Relaxed surfaces of SO4F2C (Cmm2)

Miller indices refer to the conventional cell with roughly a = 6.0 Å, b = 6.1 Å, c = 12.2 Å. A slab's termination, or an adsorbate's site, needn't be the most stable one. Unless it was free, the lattice is the bulk crystal's, which may come from another functional.

A (001) slab (2 C, 4 F, 8 O and 2 S atoms), relaxed in r2SCAN+rVV10 with the first 5 atoms held:
16
Lattice="4.2609 0 0 -0.1048 4.2596 0 0 0 23.5925" pbc="T T F"
O 1.205 1.235 11.326
O 2.951 3.025 11.326
S 2.078 2.13 11.97
F 2.899 1.328 13.007
F 1.257 2.931 13.007
O 1.267 1.299 6.739
C 2.078 2.13 6.75
O 2.889 2.961 6.739
C 0 0 9.013
O 3.43 0.811 9.022
O 0.726 3.449 9.022
O 0.874 0.896 15.133
O 3.282 3.364 15.133
S 0 0 15.773
F 3.443 0.798 16.826
F 0.713 3.461 16.826

A (010) slab (8 C, 16 F, 32 O and 8 S atoms), relaxed in r2SCAN+rVV10:
64
Lattice="5.9512 0 0 0 12.1094 0 0 0 25.0706" pbc="T T F"
F 0 1.1 6.763
F 2.976 9.407 6.766
O 0 5.409 6.853
S 0 0.054 7.894
O 1.815 3.144 7.939
O 4.136 3.144 7.939
C 2.976 3.157 7.946
O 1.727 7.717 7.898
O 4.224 7.717 7.898
S 2.976 8.368 7.908
O 1.248 11.511 7.886
O 4.703 11.511 7.886
C 0 5.419 8.012
F 0 1.07 9.06
F 2.976 9.393 9.063
O 0 5.419 9.174
O 2.976 5.411 9.829
F 2.976 1.057 9.863
F 0 9.389 9.853
S 2.976 0.013 11.001
C 0 3.187 11.013
O 1.161 3.164 11.013
O 4.791 3.164 11.013
C 2.976 5.42 10.99
O 1.251 7.706 10.996
O 4.7 7.706 10.996
S 0 8.35 10.998
O 1.727 11.472 10.996
O 4.224 11.472 10.996
O 2.976 5.422 12.15
F 0 9.383 12.149
F 2.976 1.04 12.156
F 0 1.04 12.915
O 0 5.422 12.921
F 2.976 9.383 12.922
S 0 0.013 14.069
O 1.815 3.164 14.058
C 2.976 3.187 14.058
O 4.136 3.164 14.058
C 0 5.42 14.081
O 1.725 7.706 14.074
O 4.227 7.706 14.074
S 2.976 8.35 14.073
O 1.249 11.472 14.074
O 4.703 11.472 14.074
F 0 1.057 15.207
O 0 5.411 15.242
F 2.976 9.389 15.218
O 2.976 5.419 15.896
F 2.976 1.07 16.011
F 0 9.393 16.008
O 1.161 3.144 17.131
O 4.791 3.144 17.131
C 0 3.157 17.125
C 2.976 5.419 17.058
S 2.976 0.054 17.177
O 1.248 7.717 17.173
O 4.703 7.717 17.173
S 0 8.368 17.163
O 1.727 11.511 17.185
O 4.224 11.511 17.185
O 2.976 5.409 18.217
F 2.976 1.1 18.308
F 0 9.407 18.304

A (112) slab (6 C, 12 F, 24 O and 6 S atoms), relaxed in r2SCAN+rVV10 with the first 16 atoms held:
48
Lattice="4.2609 0 0 0.2096 14.8059 0 0 0 23.358" pbc="T T F"
O 1.414 10.491 10.284
O 3.389 0.002 10.718
O 0.936 7.35 10.781
O 1.372 4.302 11.216
F 3.109 11.813 11.328
C 0.105 6.887 11.446
S 2.288 10.504 11.387
O 3.161 9.461 11.748
S 0 0.02 11.823
F 0.82 1.328 11.765
C 2.183 3.843 11.909
O 3.535 6.418 12.107
O 1.082 13.779 12.18
O 2.993 3.346 12.575
F 1.466 10.891 12.639
F 3.441 0.407 13.074
O 1.581 12.947 6.76
O 3.551 2.435 7.206
O 0.947 9.84 7.239
O 1.548 6.787 7.685
C 0.156 9.351 7.931
S 2.413 12.969 7.891
F 3.24 14.275 7.855
S 0.139 2.476 8.325
F 0.959 3.783 8.262
O 3.275 11.929 8.292
C 2.335 6.303 8.384
O 3.621 8.856 8.619
O 1.005 1.439 8.727
O 3.122 5.787 9.067
F 1.555 13.362 9.12
F 3.556 2.883 9.56
O 1.282 8.054 13.787
O 3.434 12.411 14.228
O 0.828 4.898 14.28
O 1.304 1.817 14.699
C 4.282 4.403 14.949
S 2.161 8.023 14.883
F 3.013 9.314 14.857
O 3.008 6.953 15.226
S 4.314 12.342 15.323
F 0.911 13.63 15.335
C 2.092 1.346 15.41
O 3.487 3.904 15.635
O 0.899 11.255 15.615
O 2.868 0.849 16.115
F 1.357 8.401 16.153
F 3.519 12.681 16.605

A (111) slab (6 C, 12 F, 24 O and 6 S atoms), relaxed in r2SCAN+rVV10 with the first 18 atoms held:
48
Lattice="4.2609 0 0 0.1048 12.8368 0 0 0 25.9381" pbc="T T F"
O 1.372 3.979 10.818
O 3.535 6.258 11.102
O 3.494 12.542 11.506
C 2.183 3.726 11.609
F 0.82 1.266 12.153
O 1.309 8.27 12.259
O 2.993 3.428 12.385
S 0 0.023 12.565
F 3.004 9.825 12.906
O 0.977 11.949 13.192
S 2.183 8.581 13.317
O 0.831 5.382 13.591
F 3.441 0.735 13.664
O 3.056 7.676 13.948
C 4.261 5.116 14.356
F 1.361 9.293 14.418
O 1.268 2.566 14.836
O 3.43 4.844 15.12
O 1.577 5.711 6.694
O 3.565 1.134 7.444
C 2.328 5.308 7.479
F 0.964 2.729 8.093
O 1.501 9.654 8.183
O 3.084 4.887 8.256
S 0.146 1.489 8.513
F 3.144 11.252 8.863
O 1.011 0.605 9.188
S 2.328 10.003 9.265
O 0.9 6.815 9.542
F 3.555 2.218 9.579
O 3.195 9.121 9.94
C 0.088 6.537 10.323
F 1.462 10.717 10.33
O 3.336 11.198 15.548
C 2.073 2.301 15.627
O 1.194 6.862 16.295
F 0.814 12.673 16.278
O 2.872 1.994 16.413
S 4.214 11.436 16.622
F 2.92 8.365 16.99
O 0.793 10.467 17.203
S 2.072 7.126 17.361
O 0.768 3.923 17.619
F 3.419 12.118 17.757
O 2.921 6.185 17.972
C 4.24 3.631 18.42
F 1.268 7.826 18.483
O 3.465 3.332 19.23

A (203) slab (10 C, 20 F, 40 O and 10 S atoms), relaxed in r2SCAN+rVV10 with the first 32 atoms held:
80
Lattice="6.0994 0 0 3.0497 15.0441 0 0 0 25.4476" pbc="T T F"
S 6.099 3.551 10.654
S 3.05 13.782 10.802
O 6.099 7.166 11.063
O 6.099 2.286 11.272
F 1.146 4.385 11.268
F 4.953 4.385 11.268
O 3.05 12.521 11.426
F 4.197 14.616 11.417
F 8.002 14.616 11.417
C 3.05 9.662 11.462
O 4.21 9.66 11.46
O 7.988 9.66 11.46
O 3.05 6.777 11.59
O 3.05 2.002 11.658
O 6.099 12.239 11.808
C 3.05 6.107 12.538
S 3.05 1.785 13.049
S 6.099 12.016 13.197
O 3.05 5.4 13.459
O 3.05 0.521 13.668
F 1.904 2.619 13.663
F 4.196 2.619 13.663
O 6.099 10.755 13.821
F 4.952 12.851 13.812
F 7.247 12.851 13.812
O 4.939 7.894 13.855
C 6.099 7.897 13.857
O 7.26 7.894 13.855
O 6.099 5.012 13.985
O 6.099 0.237 14.053
O 3.05 10.474 14.203
C 6.099 4.342 14.933
O 3.05 10.238 6.812
O 3.05 5.129 6.872
O 3.05 0.34 7.035
C 3.05 9.569 7.756
S 3.05 5.181 8.275
S 3.05 0.383 8.439
F 1.903 6.115 8.729
F 4.197 6.115 8.729
O 3.05 8.874 8.691
F 1.903 1.313 8.9
F 4.197 1.313 8.9
O 4.939 11.442 9.007
C 6.099 11.442 9.012
O 7.26 11.442 9.007
O 3.05 4.058 9.126
O 6.099 8.55 9.2
O 6.099 3.764 9.264
O 6.099 14.296 9.28
O 3.05 14.001 9.414
C 6.099 7.873 10.14
S 6.099 0.009 15.44
S 3.05 10.245 15.589
O 6.099 3.641 15.861
F 1.142 0.842 16.07
F 4.957 0.842 16.07
O 3.05 13.786 16.055
O 3.05 8.983 16.214
F 4.194 11.077 16.219
F 8.005 11.077 16.219
O 1.889 6.137 16.266
C 3.05 6.138 16.256
O 4.21 6.137 16.266
O 3.05 3.269 16.363
O 6.099 13.646 16.464
O 6.099 8.774 16.612
C 3.05 2.571 17.291
S 6.099 13.319 17.834
S 6.099 8.476 17.986
O 3.05 1.847 18.198
O 6.099 12.008 18.347
O 6.099 7.183 18.542
F 4.953 14.098 18.516
F 7.246 14.098 18.516
O 1.161 4.292 18.694
O 4.939 4.292 18.694
C 6.099 4.302 18.684
F 4.953 9.273 18.652
F 7.246 9.273 18.652

A (110) slab (6 C, 12 F, 24 O and 6 S atoms), relaxed in r2SCAN+rVV10 with the first 23 atoms held:
48
Lattice="4.2609 0 0 0 12.1094 0 0 0 28.1045" pbc="T T F"
O 1.268 3.177 11.06
F 2.899 9.384 11.089
C 2.078 3.2 11.89
S 2.078 8.347 11.89
O 2.888 3.177 12.721
F 1.257 9.384 12.692
O 2.951 7.703 12.785
O 3.284 11.483 13.126
F 0.716 1.06 13.22
O 0.726 5.42 13.209
S 4.156 0.024 14.02
C 4.156 5.423 14.02
F 3.336 1.06 14.82
O 3.325 5.42 14.831
O 0.767 11.483 14.914
O 1.163 3.177 15.319
O 1.1 7.703 15.255
F 2.795 9.384 15.348
C 1.973 3.2 16.15
S 1.973 8.347 16.15
O 2.784 3.177 16.98
O 2.847 7.703 17.045
F 1.152 9.384 16.951
O 1.434 3.306 6.646
C 2.197 3.228 7.514
O 2.966 3.133 8.382
O 3.436 11.458 8.837
F 0.847 1.056 8.938
O 0.754 5.425 8.894
S 0.023 0.02 9.736
C 4.216 5.42 9.736
F 3.442 1.059 10.514
O 3.407 5.419 10.569
O 0.887 11.501 10.654
O 1.211 7.7 10.991
O 3.117 11.581 17.37
O 0.671 5.398 17.462
F 0.591 1.105 17.59
S 3.99 0.044 18.315
C 4.124 5.4 18.297
O 3.323 5.388 19.136
F 3.191 1.053 19.165
O 0.569 11.423 19.177
O 0.947 7.762 19.497
F 2.686 9.389 19.713
S 1.816 8.337 20.444
O 2.641 7.621 21.329
F 1.008 9.364 21.271

A (113) slab (8 C, 16 F, 32 O and 8 S atoms), relaxed in r2SCAN+rVV10 with the first 24 atoms held:
64
Lattice="4.2609 0 0 0.3144 17.605 0 0 0 26.301" pbc="T T F"
O 3.389 0.218 11.01
O 3.266 12.378 10.961
F 3.214 14.766 11.015
S 0 0.017 12.097
F 1.571 13.603 12.117
O 1.186 16.525 12.239
F 0.82 1.31 12.298
O 1.372 4.334 12.349
O 0.936 7.408 12.526
O 1.414 10.586 12.66
C 2.183 3.747 12.937
C 4.366 6.822 13.086
F 3.441 0.148 13.399
O 2.993 3.128 13.492
O 3.535 6.232 13.641
S 2.288 10.38 13.743
O 3.161 9.286 13.891
F 3.109 11.674 13.945
O 3.599 14.731 13.94
F 1.466 10.511 15.047
S 4.47 14.53 15.027
O 1.082 13.434 15.169
F 1.03 15.823 15.228
O 1.268 1.242 15.279
O 1.737 16.651 6.752
S 2.577 16.496 7.869
F 3.073 0.2 8.043
O 3.563 3.246 8.041
O 3.448 15.413 8.088
S 0.151 3.084 9.149
F 1.719 16.683 9.148
F 0.965 4.386 9.329
O 1.023 1.997 9.354
O 1.548 7.447 9.379
O 0.948 10.531 9.54
O 1.519 13.673 9.722
C 2.338 6.837 9.969
C 4.416 9.919 10.121
F 3.566 3.255 10.437
O 3.125 6.2 10.54
O 3.618 9.302 10.702
S 2.392 13.471 10.803
O 0.797 4.323 15.501
O 1.274 7.523 15.618
C 2.091 0.669 15.86
C 4.219 3.727 16.036
F 3.655 14.667 16.339
O 2.909 0.068 16.426
O 3.39 3.128 16.587
S 2.153 7.286 16.688
O 3.003 6.172 16.822
F 3.001 8.561 16.911
O 3.437 11.716 16.912
F 1.349 7.413 18.008
S 4.318 11.443 17.974
O 0.903 10.322 18.058
F 0.914 12.709 18.228
O 1.511 15.823 18.212
O 0.787 1.343 18.394
C 2.303 15.21 18.8
C 4.232 0.736 18.952
F 3.523 11.538 19.298
O 3.084 14.58 19.381
O 3.425 0.133 19.53

A (101) slab (8 C, 16 F, 32 O and 8 S atoms), relaxed in r2SCAN+rVV10 with the first 26 atoms held:
64
Lattice="6.0994 0 0 0 13.4928 0 0 0 25.7717" pbc="T T F"
O 0 10.299 10.96
O 3.05 10.09 11.386
C 0 7.492 11.503
O 1.161 7.489 11.501
O 4.939 7.489 11.501
O 3.05 4.964 11.554
S 3.05 1.334 11.792
O 0 4.676 12.141
F 1.904 2.264 12.249
F 4.196 2.264 12.249
O 3.05 0.2 12.625
S 3.05 10.116 12.793
O 0 13.481 13.055
C 0 4.185 13.193
F 1.902 11.047 13.25
F 4.197 11.047 13.25
O 3.05 8.986 13.631
O 0 8.777 14.056
O 0 3.652 14.224
O 1.889 6.177 14.172
C 3.05 6.18 14.173
O 4.21 6.177 14.172
S 0 0.022 14.462
O 3.05 3.363 14.812
F 1.146 0.952 14.919
F 4.953 0.952 14.919
O 0 7.251 6.821
O 0 2.287 7.779
C 0 6.75 7.864
O 0 11.363 8.695
O 1.889 8.829 8.782
C 3.05 8.824 8.788
O 4.211 8.829 8.782
O 0 6.225 8.904
S 0 2.538 9.161
F 1.147 3.527 9.478
F 4.952 3.527 9.478
O 3.05 6.015 9.484
S 0 11.414 10.098
O 0 1.547 10.164
O 3.05 1.297 10.386
C 3.05 5.506 10.525
F 1.15 12.349 10.547
F 4.95 12.349 10.547
O 0 12.383 15.302
S 0 8.787 15.461
O 3.05 12.312 15.724
C 3.05 2.857 15.856
F 1.144 9.715 15.938
F 4.955 9.715 15.938
O 0 7.648 16.289
O 3.05 7.521 16.725
O 3.05 2.317 16.883
C 0 4.826 16.855
O 1.161 4.82 16.867
O 4.939 4.82 16.867
S 3.05 12.224 17.13
F 1.903 13.107 17.67
F 4.196 13.107 17.67
O 3.05 11.017 17.855
S 3.05 7.467 18.131
F 1.903 8.373 18.642
F 4.197 8.373 18.642
O 3.05 6.292 18.903

A (201) slab (8 C, 16 F, 32 O and 8 S atoms), relaxed in r2SCAN+rVV10 with the first 24 atoms held:
64
Lattice="6.0994 0 0 3.0497 12.4697 0 0 0 26.4201" pbc="T T F"
S 6.099 8.816 11.058
F 4.952 9.823 11.305
F 7.247 9.823 11.305
O 3.05 3.362 11.587
S 6.099 0.023 11.961
O 6.099 7.892 12.119
F 1.146 1.03 12.209
F 4.953 1.03 12.209
O 3.05 7.779 12.579
C 3.05 3.108 12.719
O 3.05 11.563 13.019
O 4.939 5.264 13.249
C 6.099 5.267 13.25
O 7.26 5.264 13.249
O 6.099 11.449 13.483
O 3.05 2.808 13.841
S 3.05 8.106 13.948
F 4.197 9.113 14.195
F 8.002 9.113 14.195
O 6.099 2.652 14.476
S 6.099 11.783 14.851
O 3.05 7.182 15.008
F 1.904 0.32 15.098
F 4.196 0.32 15.098
O 3.05 8.737 6.983
O 3.05 0.168 7.757
S 3.05 9.369 8.238
F 4.194 10.41 8.262
F 8.005 10.41 8.262
O 6.099 4.109 8.726
S 3.05 0.675 9.068
F 1.904 1.708 9.19
F 4.195 1.708 9.19
O 3.05 8.697 9.477
O 6.099 8.484 9.691
C 6.099 3.823 9.848
O 6.099 12.358 10.237
O 1.889 5.969 10.318
C 3.05 5.974 10.325
O 4.21 5.969 10.318
O 3.05 12.156 10.594
O 6.099 3.498 10.966
O 6.099 7.123 15.425
C 6.099 2.392 15.607
O 6.099 10.854 15.91
O 1.889 4.557 16.147
C 3.05 4.554 16.141
O 4.21 4.557 16.147
O 3.05 10.845 16.335
O 6.099 2.092 16.729
S 6.099 7.377 16.809
F 4.953 8.37 17.114
F 7.246 8.37 17.114
O 3.05 1.936 17.351
S 3.05 11.041 17.73
O 6.099 6.397 17.818
F 4.195 12.023 18.074
F 8.004 12.023 18.074
C 3.05 1.695 18.489
O 3.05 10.013 18.688
O 1.161 3.822 19.089
O 4.939 3.822 19.089
C 6.099 3.828 19.08
O 3.05 1.419 19.614

A (021) slab (8 C, 16 F, 32 O and 8 S atoms), relaxed in r2SCAN+rVV10 with the first 24 atoms held:
64
Lattice="5.9512 0 0 -2.9756 12.4876 0 0 0 26.6997" pbc="T T F"
O -1.727 11.88 11.383
O 1.727 11.88 11.383
S 0 0.023 11.542
O 0 5.54 11.734
F 0 9.565 11.983
O 1.815 3.081 12.312
C 2.976 3.103 12.317
O 4.136 3.081 12.312
F 2.976 9.38 12.715
F 0 0.748 12.906
C 0 5.259 12.86
O -1.725 7.47 13.417
O 1.725 7.47 13.417
F 2.976 0.563 13.641
S 2.976 8.095 13.574
O 0 4.973 13.985
O -1.248 11.135 14.34
O 1.248 11.135 14.34
S 0 11.766 14.499
O 2.976 4.795 14.691
F 2.976 8.82 14.94
O 1.161 2.336 15.269
O 4.791 2.336 15.269
C 0 2.359 15.275
F 2.976 10.884 6.765
O -1.725 8.968 7.451
O 1.725 8.968 7.451
S 2.976 9.591 7.616
F 2.976 2.107 7.691
O 1.727 0.19 8.377
O 4.224 0.19 8.377
S 2.976 0.82 8.537
O 2.976 6.291 8.857
F 2.976 10.309 8.99
C 0 3.828 9.329
O 1.161 3.817 9.322
O 4.791 3.817 9.322
F 0 10.143 9.762
F 2.976 1.53 9.914
C 2.976 5.996 9.978
O -1.249 8.225 10.449
O 1.249 8.225 10.449
S 0 8.854 10.608
F 0 1.308 10.687
O 2.976 5.695 11.101
F 0 8.67 15.687
C 2.976 4.522 15.818
F 2.976 0.005 15.865
O -1.25 6.764 16.41
O 1.25 6.764 16.41
S 0 7.394 16.555
F 2.976 12.323 16.637
O 2.976 4.241 16.946
O 0 4.097 17.449
O -1.727 10.418 17.371
O 1.727 10.418 17.371
S 2.976 11.053 17.518
F 0 8.122 17.92
O 1.815 1.632 18.267
C 2.976 1.644 18.261
O 4.136 1.632 18.267
C 0 3.959 18.602
F 2.976 11.796 18.87
O 0 3.837 19.756

A (100) slab (8 C, 16 F, 32 O and 8 S atoms), relaxed in r2SCAN+rVV10:
64
Lattice="6.0994 0 0 0 12.1094 0 0 0 25.0281" pbc="T T F"
O 0 3.25 6.91
O 0 7.597 6.862
O 3.05 11.316 6.883
F 1.904 1.04 7.91
F 4.195 1.04 7.91
S 3.05 0.008 8.037
O 1.889 5.435 8.029
C 3.05 5.436 8.039
O 4.21 5.435 8.029
F 1.147 9.353 8.012
F 4.953 9.353 8.012
C 0 3.222 8.067
S 0 8.313 8.07
O 0 3.157 9.229
O 0 7.746 9.36
O 3.05 11.629 9.359
O 0 11.539 9.739
O 3.05 3.175 9.818
O 3.05 7.71 9.774
S 0 0.037 11.01
F 1.145 1.071 11.049
F 4.954 1.071 11.049
C 3.05 3.198 10.979
C 0 5.42 11.027
O 1.161 5.418 11.026
O 4.939 5.418 11.026
S 3.05 8.363 11.021
F 1.903 9.399 11.014
F 4.196 9.399 11.014
O 3.05 3.177 12.139
O 0 11.449 12.233
O 3.05 7.722 12.273
O 0 7.722 12.755
O 3.05 11.449 12.795
O 0 3.177 12.889
S 3.05 0.037 14.018
F 1.905 1.071 13.979
F 4.195 1.071 13.979
C 0 3.198 14.049
O 1.889 5.418 14.002
C 3.05 5.42 14.002
O 4.21 5.418 14.002
S 0 8.363 14.007
F 1.146 9.399 14.014
F 4.953 9.399 14.014
O 0 3.175 15.21
O 0 7.71 15.254
O 3.05 11.539 15.289
O 3.05 7.746 15.668
O 0 11.629 15.669
O 3.05 3.157 15.799
S 0 0.008 16.991
C 3.05 3.222 16.961
C 0 5.436 16.989
O 1.161 5.435 16.999
O 4.939 5.435 16.999
S 3.05 8.313 16.958
F 1.903 9.353 17.016
F 4.196 9.353 17.016
F 1.146 1.04 17.118
F 4.954 1.04 17.118
O 3.05 3.25 18.118
O 0 11.316 18.145
O 3.05 7.597 18.166

A (011) slab (8 C, 16 F, 32 O and 8 S atoms), relaxed in r2SCAN+rVV10 with the first 31 atoms held:
64
Lattice="5.9512 0 0 0 13.5588 0 0 0 25.6159" pbc="T T F"
C 2.976 6.216 10.562
F 2.976 10.609 10.645
O 1.248 12.999 10.564
O 4.703 12.999 10.564
S 0 0.022 10.857
F 0 10.269 11.319
O 2.976 5.691 11.597
O 1.251 8.251 11.587
O 4.701 8.251 11.587
S 0 8.827 11.877
O 0 5.363 12.247
F 0 0.431 12.346
O 1.815 2.838 12.275
O 4.136 2.838 12.275
C 2.976 2.858 12.285
F 2.976 0.091 13.023
C 0 4.844 13.285
O 1.727 11.627 13.288
O 4.224 11.627 13.288
F 0 9.237 13.368
S 2.976 12.209 13.58
F 2.976 8.897 14.042
O 0 4.319 14.321
O 1.725 6.879 14.311
O 4.226 6.879 14.311
S 2.976 7.455 14.601
C 0 1.486 15.009
O 1.161 1.466 14.999
O 4.791 1.466 14.999
O 2.976 3.991 14.971
F 2.976 12.618 15.07
O 1.815 5.595 6.789
C 2.976 5.602 6.797
O 4.136 5.595 6.789
O 0 8.101 6.854
F 2.976 2.831 7.527
O 1.725 0.817 7.821
O 4.226 0.817 7.821
C 0 7.574 7.886
S 2.976 1.397 8.103
F 2.976 11.669 8.606
O 1.726 9.65 8.845
O 4.225 9.65 8.845
O 0 7.044 8.921
S 2.976 10.224 9.145
C 0 4.219 9.502
O 1.161 4.2 9.501
O 4.791 4.2 9.501
O 2.976 6.739 9.527
F 2.976 1.828 9.593
F 0 1.462 10.306
F 0 12.258 15.719
C 2.976 3.466 16.006
F 2.976 7.863 16.095
O 1.248 10.242 16.067
O 4.703 10.242 16.067
S 0 10.836 16.33
F 0 7.5 16.67
O 2.976 2.937 17.039
O 1.249 5.504 17.114
O 4.702 5.504 17.114
S 0 6.108 17.342
F 0 11.314 17.802
F 0 6.658 18.794

A (023) slab (10 C, 20 F, 40 O and 10 S atoms), relaxed in r2SCAN+rVV10 with the first 32 atoms held:
80
Lattice="5.9512 0 0 -2.9756 15.1771 0 0 0 25.6114" pbc="T T F"
C 0 8.004 10.587
F 2.976 1.993 11.305
O 0 7.302 11.512
F 0 12.311 11.457
C 0 4.392 11.681
O 1.161 4.373 11.667
O 4.791 4.373 11.667
O -1.727 14.677 11.807
O 1.727 14.677 11.807
F 0 1.537 11.909
O -1.725 9.823 11.962
O 1.725 9.823 11.962
O 2.976 6.863 12.093
F 2.976 11.856 12.06
S 0 0.019 12.199
S 2.976 10.337 12.35
C 2.976 6.166 13.021
F 0 0.155 13.738
O 2.976 5.463 13.945
F 2.976 10.473 13.891
O 1.815 2.535 14.1
O 4.136 2.535 14.1
C 2.976 2.553 14.114
O -1.248 12.839 14.24
O 1.248 12.839 14.24
F 0 14.876 14.343
O -1.251 7.984 14.395
O 1.251 7.984 14.395
O 0 5.024 14.526
F 0 10.018 14.493
S 0 13.358 14.632
S 0 8.499 14.783
O -1.161 8.072 6.766
C 0 8.078 6.774
O 1.161 8.072 6.766
O 1.251 3.172 6.92
O 4.701 3.172 6.92
F 0 5.206 6.999
O -1.724 13.49 7.049
O 1.724 13.49 7.049
F 0 0.345 7.168
S 0 3.691 7.303
O 2.976 10.512 7.314
S 2.976 13.998 7.442
C 2.976 9.796 8.224
F 0 3.842 8.847
F 2.976 14.122 8.991
O 2.976 9.08 9.141
O 1.815 6.2 9.183
C 2.976 6.218 9.187
O 4.136 6.2 9.183
O 1.726 1.328 9.378
O 4.225 1.328 9.378
F 2.976 3.366 9.469
O -1.25 11.659 9.528
O 1.25 11.659 9.528
F 0 13.694 9.627
O 0 8.706 9.665
S 2.976 1.851 9.758
S 0 12.178 9.911
C 0 4.331 15.455
F 0 13.499 16.174
F 0 8.637 16.327
O 0 3.636 16.386
O 1.161 0.743 16.564
O 4.79 0.743 16.564
C 0 0.76 16.561
O -1.727 10.997 16.731
O 1.727 10.997 16.731
F 2.976 13.042 16.742
O 2.976 3.328 16.804
F 2.976 8.221 16.809
O 1.724 6.181 16.914
O 4.227 6.181 16.914
S 2.976 11.534 17.092
S 2.976 6.736 17.236
C 2.976 2.722 17.793
F 2.976 11.747 18.627
O 2.976 2.131 18.792
F 2.976 7.033 18.762
